Relaxed structures: P63/mmc Ta2AlC(0001) on P63/mmc MoSe2(0001)

9 cells of Ta2AlC(0001) on 7 of MoSe2(0001), with [2-1-10] along [5-4-10]; the film is strained by −4.9% and −4.9% in the plane and +3.2% along its normal. The learned potential PET-MAD placed the film on the substrate, for up to three pairs of terminations. DFT then relaxed up to 6 Å on each side of the interface, with the rest of the substrate held and the rest of the film rigid, and the same atoms of each slab alone.

The interface (18 Al, 18 C, 28 Mo, 56 Se and 36 Ta atoms), relaxed in r2SCAN+rVV10:
156
Lattice="-1.655 8.5995 0 -6.6199 -5.733 0 0 0 51.2" pbc="T T F"
Se -6.615 -1.911 6.809
Se -3.305 -1.911 6.809
Se -4.96 0.955 6.809
Se -1.65 0.955 6.809
Se -6.615 3.822 6.809
Se -3.305 3.822 6.809
Se -1.65 6.688 6.809
Mo -6.617 -3.823 8.464
Mo -4.962 -0.956 8.464
Mo -1.652 -0.956 8.464
Mo -6.617 1.91 8.464
Mo -3.307 1.91 8.464
Mo -4.962 4.777 8.464
Mo -1.652 4.777 8.464
Se -6.617 -1.912 10.113
Se -3.307 -1.912 10.113
Se -4.962 0.954 10.113
Se -1.653 0.954 10.113
Se -6.617 3.821 10.113
Se -3.308 3.821 10.113
Se -1.653 6.687 10.113
Se -6.62 -3.822 13.398
Se -4.965 -0.955 13.398
Se -1.655 -0.956 13.398
Se -6.62 1.911 13.398
Se -3.31 1.911 13.398
Se -4.965 4.777 13.398
Se -1.655 4.777 13.398
Mo -6.62 -1.911 15.057
Mo -3.31 -1.911 15.057
Mo -4.965 0.956 15.057
Mo -1.655 0.955 15.057
Mo -6.62 3.822 15.057
Mo -3.31 3.822 15.057
Mo -1.655 6.689 15.057
Se -6.62 -3.822 16.716
Se -4.965 -0.955 16.716
Se -1.655 -0.956 16.716
Se -6.62 1.911 16.716
Se -3.31 1.911 16.716
Se -4.965 4.777 16.716
Se -1.655 4.777 16.716
Se -6.62 -1.911 19.96
Se -3.31 -1.911 19.96
Se -4.965 0.956 19.96
Se -1.655 0.955 19.96
Se -6.62 3.822 19.96
Se -3.31 3.822 19.96
Se -1.655 6.689 19.96
Mo -6.62 -3.822 21.62
Mo -4.965 -0.955 21.62
Mo -1.655 -0.956 21.62
Mo -6.62 1.911 21.62
Mo -3.31 1.911 21.62
Mo -4.965 4.777 21.62
Mo -1.655 4.777 21.62
Se -6.62 -1.911 23.279
Se -3.31 -1.911 23.279
Se -4.965 0.956 23.279
Se -1.655 0.955 23.279
Se -6.62 3.822 23.279
Se -3.31 3.822 23.279
Se -1.655 6.689 23.279
Se -6.646 -3.819 26.517
Se -5.067 -0.983 26.503
Se -1.65 -1.04 26.489
Se -6.684 1.89 26.517
Se -3.316 1.961 26.502
Se -4.989 4.738 26.51
Se -1.692 4.755 26.62
Mo -3.377 -1.932 28.108
Mo -1.673 0.885 28.099
Mo -4.981 0.971 28.105
Mo -6.655 3.806 28.145
Mo -6.672 -1.957 28.248
Mo -3.371 3.841 28.247
Mo -1.67 6.668 28.241
Se -1.76 -0.987 29.787
Se -4.969 -0.907 29.78
Se -3.297 1.84 29.775
Se -6.682 -3.987 29.904
Se -6.529 1.941 29.922
Se -5.123 4.849 29.923
Se -1.701 4.761 30.053
Ta -7.21 -2.208 32.281
Ta -7.737 0.617 32.276
Ta -3.301 4.476 32.297
Ta -6.657 -5.037 32.363
Ta -4.379 -3.196 32.372
Ta -2.194 -1.245 32.374
Ta -4.978 -0.356 32.36
Ta -2.829 1.616 32.357
Ta -5.571 2.516 32.355
C -6.082 -3.497 33.637
C -6.651 -0.649 33.629
C -7.208 2.222 33.63
C -2.227 3.184 33.624
C -4.98 4.12 33.64
C -2.773 6.039 33.627
C -3.874 -1.603 33.658
C -1.681 0.329 33.654
C -4.449 1.256 33.657
Ta -1.681 4.755 34.945
Ta -5.539 -1.93 34.962
Ta -3.337 -0.019 34.978
Ta -6.105 0.934 34.955
Ta -1.129 1.902 34.955
Ta -3.89 2.847 34.955
Ta -6.648 3.803 34.955
Ta -4.433 5.709 34.967
Ta -2.233 7.622 34.955
Al -6.642 -5.105 37.246
Al -4.435 -3.194 37.246
Al -7.193 -2.238 37.246
Al -2.228 -1.283 37.246
Al -4.987 -0.327 37.246
Al -7.745 0.628 37.246
Al -2.78 1.584 37.246
Al -5.538 2.539 37.246
Al -3.332 4.45 37.246
Ta -5.54 -1.917 39.522
Ta -3.333 -0.006 39.522
Ta -6.092 0.949 39.522
Ta -1.127 1.904 39.522
Ta -3.885 2.86 39.522
Ta -6.643 3.815 39.522
Ta -1.678 4.771 39.522
Ta -4.437 5.727 39.522
Ta -2.23 7.638 39.522
C -6.091 -3.513 40.833
C -3.884 -1.602 40.833
C -6.642 -0.646 40.833
C -1.677 0.309 40.833
C -4.436 1.265 40.833
C -7.194 2.22 40.833
C -2.229 3.176 40.833
C -4.987 4.131 40.833
C -2.781 6.042 40.833
Ta -6.642 -5.106 42.14
Ta -4.436 -3.196 42.14
Ta -7.194 -2.24 42.14
Ta -2.229 -1.284 42.14
Ta -4.987 -0.329 42.14
Ta -7.746 0.627 42.14
Ta -2.781 1.582 42.14
Ta -5.539 2.538 42.14
Ta -3.332 4.449 42.14
Al -5.539 -1.923 44.402
Al -3.332 -0.012 44.402
Al -6.091 0.944 44.402
Al -1.126 1.899 44.402
Al -3.884 2.855 44.402
Al -6.642 3.81 44.402
Al -1.677 4.766 44.402
Al -4.436 5.721 44.402
Al -2.229 7.632 44.402

The strained slab of P63/mmc Ta2AlC(0001) alone (18 Al, 18 C and 36 Ta atoms), relaxed in r2SCAN+rVV10:
72
Lattice="-1.655 8.5995 0 -6.6199 -5.733 0 0 0 25.6" pbc="T T F"
Ta -6.659 -5.097 6.8
Ta -4.452 -3.186 6.8
Ta -7.21 -2.23 6.8
Ta -2.245 -1.275 6.8
Ta -5.004 -0.319 6.8
Ta -7.762 0.636 6.8
Ta -2.797 1.592 6.8
Ta -5.555 2.547 6.8
Ta -3.349 4.458 6.8
C -6.114 -3.525 8.084
C -3.907 -1.614 8.084
C -6.666 -0.659 8.084
C -1.701 0.297 8.084
C -4.459 1.252 8.084
C -7.217 2.208 8.084
C -2.252 3.163 8.084
C -5.011 4.119 8.084
C -2.804 6.03 8.084
Ta -5.569 -1.951 9.398
Ta -3.362 -0.04 9.398
Ta -6.12 0.915 9.398
Ta -1.155 1.871 9.398
Ta -3.914 2.826 9.398
Ta -6.672 3.782 9.398
Ta -1.707 4.737 9.398
Ta -4.465 5.693 9.398
Ta -2.259 7.604 9.398
Al -6.667 -5.124 11.683
Al -4.461 -3.213 11.683
Al -7.219 -2.257 11.683
Al -2.254 -1.302 11.683
Al -5.012 -0.347 11.683
Al -7.771 0.609 11.683
Al -2.806 1.565 11.683
Al -5.564 2.52 11.683
Al -3.357 4.431 11.683
Ta -5.566 -1.937 13.959
Ta -3.359 -0.026 13.959
Ta -6.117 0.93 13.959
Ta -1.152 1.885 13.959
Ta -3.911 2.841 13.959
Ta -6.669 3.796 13.959
Ta -1.704 4.752 13.959
Ta -4.462 5.707 13.959
Ta -2.256 7.618 13.959
C -6.116 -3.532 15.27
C -3.91 -1.621 15.27
C -6.668 -0.665 15.27
C -1.703 0.29 15.27
C -4.461 1.246 15.27
C -7.22 2.201 15.27
C -2.255 3.157 15.27
C -5.013 4.112 15.27
C -2.806 6.023 15.27
Ta -6.668 -5.126 16.577
Ta -4.461 -3.215 16.577
Ta -7.22 -2.259 16.577
Ta -2.255 -1.304 16.577
Ta -5.013 -0.348 16.577
Ta -7.771 0.607 16.577
Ta -2.807 1.563 16.577
Ta -5.565 2.518 16.577
Ta -3.358 4.429 16.577
Al -5.565 -1.942 18.839
Al -3.358 -0.031 18.839
Al -6.116 0.924 18.839
Al -1.152 1.88 18.839
Al -3.91 2.835 18.839
Al -6.668 3.791 18.839
Al -1.703 4.746 18.839
Al -4.461 5.702 18.839
Al -2.255 7.613 18.839

The interface (18 Al, 18 C, 28 Mo, 56 Se and 36 Ta atoms), relaxed in r2SCAN+rVV10:
156
Lattice="-1.655 8.5995 0 -6.6199 -5.733 0 0 0 51.2" pbc="T T F"
Se -6.615 -1.911 6.771
Se -3.305 -1.911 6.771
Se -4.96 0.955 6.771
Se -1.65 0.955 6.771
Se -6.615 3.822 6.771
Se -3.305 3.822 6.771
Se -1.65 6.688 6.771
Mo -6.617 -3.823 8.426
Mo -4.962 -0.956 8.426
Mo -1.652 -0.956 8.426
Mo -6.617 1.91 8.426
Mo -3.307 1.91 8.426
Mo -4.962 4.777 8.426
Mo -1.652 4.777 8.426
Se -6.617 -1.912 10.075
Se -3.307 -1.912 10.075
Se -4.962 0.954 10.075
Se -1.653 0.954 10.075
Se -6.617 3.821 10.075
Se -3.308 3.821 10.075
Se -1.653 6.687 10.075
Se -6.62 -3.822 13.36
Se -4.965 -0.955 13.36
Se -1.655 -0.956 13.36
Se -6.62 1.911 13.36
Se -3.31 1.911 13.36
Se -4.965 4.777 13.36
Se -1.655 4.777 13.36
Mo -6.62 -1.911 15.019
Mo -3.31 -1.911 15.019
Mo -4.965 0.956 15.019
Mo -1.655 0.955 15.019
Mo -6.62 3.822 15.019
Mo -3.31 3.822 15.019
Mo -1.655 6.689 15.019
Se -6.62 -3.822 16.678
Se -4.965 -0.955 16.678
Se -1.655 -0.956 16.678
Se -6.62 1.911 16.678
Se -3.31 1.911 16.678
Se -4.965 4.777 16.678
Se -1.655 4.777 16.678
Se -6.62 -1.911 19.922
Se -3.31 -1.911 19.922
Se -4.965 0.956 19.922
Se -1.655 0.955 19.922
Se -6.62 3.822 19.922
Se -3.31 3.822 19.922
Se -1.655 6.689 19.922
Mo -6.62 -3.822 21.582
Mo -4.965 -0.955 21.582
Mo -1.655 -0.956 21.582
Mo -6.62 1.911 21.582
Mo -3.31 1.911 21.582
Mo -4.965 4.777 21.582
Mo -1.655 4.777 21.582
Se -6.62 -1.911 23.241
Se -3.31 -1.911 23.241
Se -4.965 0.956 23.241
Se -1.655 0.955 23.241
Se -6.62 3.822 23.241
Se -3.31 3.822 23.241
Se -1.655 6.689 23.241
Se -6.639 -3.847 26.446
Se -4.987 -0.975 26.439
Se -1.66 -0.976 26.443
Se -6.645 1.897 26.441
Se -3.33 1.872 26.436
Se -4.985 4.767 26.434
Se -1.656 4.754 26.445
Mo -6.623 -1.945 28.105
Mo -3.325 -1.915 28.089
Mo -5.003 0.933 28.092
Mo -1.673 0.927 28.096
Mo -6.638 3.806 28.094
Mo -3.331 3.79 28.07
Mo -1.664 6.667 28.099
Se -4.955 4.767 29.747
Se -6.625 -3.855 29.812
Se -4.973 -0.964 29.818
Se -1.669 -0.982 29.794
Se -6.646 1.904 29.806
Se -3.358 1.899 29.757
Se -1.687 4.714 29.768
Al -3.944 1.968 32.342
Al -4.581 4.92 32.333
Al -5.626 -2.709 32.397
Al -3.45 -0.86 32.401
Al -6.153 0.074 32.406
Al -1.197 1.101 32.413
Al -6.704 2.926 32.379
Al -1.676 3.968 32.355
Al -2.325 6.787 32.402
Ta -5.609 1.712 34.645
Ta -3.404 3.622 34.574
Ta -6.159 4.581 34.638
Ta -1.745 8.4 34.631
Ta -5.06 -1.152 34.684
Ta -2.856 0.761 34.656
Ta -0.641 2.672 34.667
Ta -1.198 5.529 34.668
Ta -3.961 6.487 34.65
C -5.055 3.3 35.943
C -6.166 -4.35 35.958
C -3.959 -2.443 35.968
C -6.72 -1.48 35.98
C -1.749 -0.526 35.954
C -4.509 0.435 35.972
C -7.267 1.39 35.958
C -2.311 2.35 35.951
C -2.862 5.197 35.95
Ta -5.619 -2.767 37.286
Ta -3.41 -0.852 37.281
Ta -6.17 0.107 37.287
Ta -1.209 1.058 37.271
Ta -3.962 2.021 37.273
Ta -6.72 2.97 37.27
Ta -1.76 3.926 37.279
Ta -4.512 4.877 37.27
Ta -2.307 6.792 37.271
Al -5.062 -1.16 39.57
Al -2.856 0.751 39.57
Al -5.614 1.706 39.57
Al -0.649 2.662 39.57
Al -3.407 3.618 39.57
Al -6.166 4.573 39.57
Al -1.201 5.529 39.57
Al -3.959 6.484 39.57
Al -1.752 8.395 39.57
Ta -5.613 -2.751 41.847
Ta -3.407 -0.84 41.847
Ta -6.165 0.115 41.847
Ta -1.2 1.071 41.847
Ta -3.958 2.026 41.847
Ta -6.717 2.982 41.847
Ta -1.752 3.937 41.847
Ta -4.51 4.893 41.847
Ta -2.303 6.804 41.847
C -6.163 -4.343 43.18
C -3.956 -2.432 43.18
C -6.714 -1.476 43.18
C -1.749 -0.521 43.18
C -4.508 0.435 43.18
C -7.266 1.39 43.18
C -2.301 2.346 43.18
C -5.059 3.301 43.18
C -2.853 5.212 43.18
Ta -5.062 -1.156 44.493
Ta -2.856 0.755 44.493
Ta -5.614 1.711 44.493
Ta -0.649 2.666 44.493
Ta -3.407 3.622 44.493
Ta -6.166 4.577 44.493
Ta -1.201 5.533 44.493
Ta -3.959 6.488 44.493
Ta -1.752 8.399 44.493

The strained slab of P63/mmc Ta2AlC(0001) alone (18 Al, 18 C and 36 Ta atoms), relaxed in r2SCAN+rVV10:
72
Lattice="-1.655 8.5995 0 -6.6199 -5.733 0 0 0 25.6" pbc="T T F"
Al -5.623 -2.774 6.689
Al -3.416 -0.863 6.689
Al -6.175 0.092 6.689
Al -1.21 1.048 6.689
Al -3.968 2.003 6.689
Al -6.726 2.958 6.689
Al -1.761 3.914 6.689
Al -4.52 4.87 6.689
Al -2.313 6.78 6.689
Ta -5.069 -1.175 8.992
Ta -2.862 0.737 8.992
Ta -5.62 1.692 8.992
Ta -0.655 2.647 8.992
Ta -3.414 3.603 8.992
Ta -6.172 4.559 8.992
Ta -1.207 5.514 8.992
Ta -3.965 6.47 8.992
Ta -1.759 8.38 8.992
C -6.174 -4.364 10.306
C -3.967 -2.453 10.306
C -6.725 -1.497 10.306
C -1.76 -0.542 10.306
C -4.519 0.414 10.306
C -7.277 1.369 10.306
C -2.312 2.325 10.306
C -5.071 3.28 10.306
C -2.864 5.191 10.306
Ta -5.625 -2.778 11.625
Ta -3.418 -0.867 11.625
Ta -6.176 0.089 11.625
Ta -1.211 1.044 11.625
Ta -3.97 2 11.625
Ta -6.728 2.955 11.625
Ta -1.763 3.911 11.625
Ta -4.521 4.866 11.625
Ta -2.315 6.777 11.625
Al -5.069 -1.175 13.918
Al -2.863 0.736 13.918
Al -5.621 1.692 13.918
Al -0.656 2.647 13.918
Al -3.414 3.603 13.918
Al -6.173 4.558 13.918
Al -1.208 5.514 13.918
Al -3.966 6.469 13.918
Al -1.759 8.38 13.918
Ta -5.62 -2.766 16.195
Ta -3.413 -0.855 16.195
Ta -6.172 0.101 16.195
Ta -1.207 1.056 16.195
Ta -3.965 2.012 16.195
Ta -6.723 2.967 16.195
Ta -1.758 3.923 16.195
Ta -4.517 4.878 16.195
Ta -2.31 6.789 16.195
C -6.169 -4.358 17.528
C -3.963 -2.447 17.528
C -6.721 -1.491 17.528
C -1.756 -0.535 17.528
C -4.514 0.42 17.528
C -7.273 1.375 17.528
C -2.308 2.331 17.528
C -5.066 3.287 17.528
C -2.859 5.198 17.528
Ta -5.069 -1.17 18.841
Ta -2.863 0.741 18.841
Ta -5.621 1.696 18.841
Ta -0.656 2.652 18.841
Ta -3.414 3.607 18.841
Ta -6.173 4.563 18.841
Ta -1.208 5.518 18.841
Ta -3.966 6.474 18.841
Ta -1.759 8.385 18.841
